Relaxed structures: Fm-3m PbSe(100) on Fm-3m CoO(100)

2 cells of PbSe(100) on 2 of CoO(100), with [010] along [01-1]; the film is strained by −2.9% and −3.1% in the plane and +0.9% along its normal. The learned potential PET-MAD placed the film on the substrate, for up to three pairs of terminations. DFT then relaxed up to 6 Å on each side of the interface, with the rest of the substrate held and the rest of the film rigid, and the same atoms of each slab alone.

The strained slab of Fm-3m PbSe(100) alone (16 Pb and 16 Se atoms), relaxed in r2SCAN+rVV10:
32
Lattice="0 5.9572 0 -5.9647 0 0 0 0 34.56" pbc="T T F"
Se -5.963 2.954 6.495
Pb -2.981 2.955 6.541
Pb -5.963 5.933 6.541
Se -2.982 5.933 6.495
Pb -5.962 2.953 9.454
Se -2.979 2.953 9.475
Se -5.962 5.931 9.475
Pb -2.98 5.931 9.454
Pb -2.984 2.957 12.635
Se -0.002 2.957 12.635
Se -2.984 5.936 12.635
Pb -0.002 5.936 12.635
Se -2.984 2.957 15.735
Pb -0.002 2.957 15.735
Pb -2.984 5.936 15.735
Se -0.002 5.936 15.735
Pb -2.984 2.957 18.835
Se -0.002 2.957 18.835
Se -2.984 5.936 18.835
Pb -0.002 5.936 18.835
Se -2.984 2.957 21.935
Pb -0.002 2.957 21.935
Pb -2.984 5.936 21.935
Se -0.002 5.936 21.935
Se -5.963 2.951 25.135
Pb -2.981 2.954 25.137
Pb -5.964 5.932 25.137
Se -2.981 5.93 25.135
Se -2.982 2.949 28.056
Pb -0.003 2.951 28.058
Se -5.964 5.927 28.056
Pb -2.986 5.93 28.058
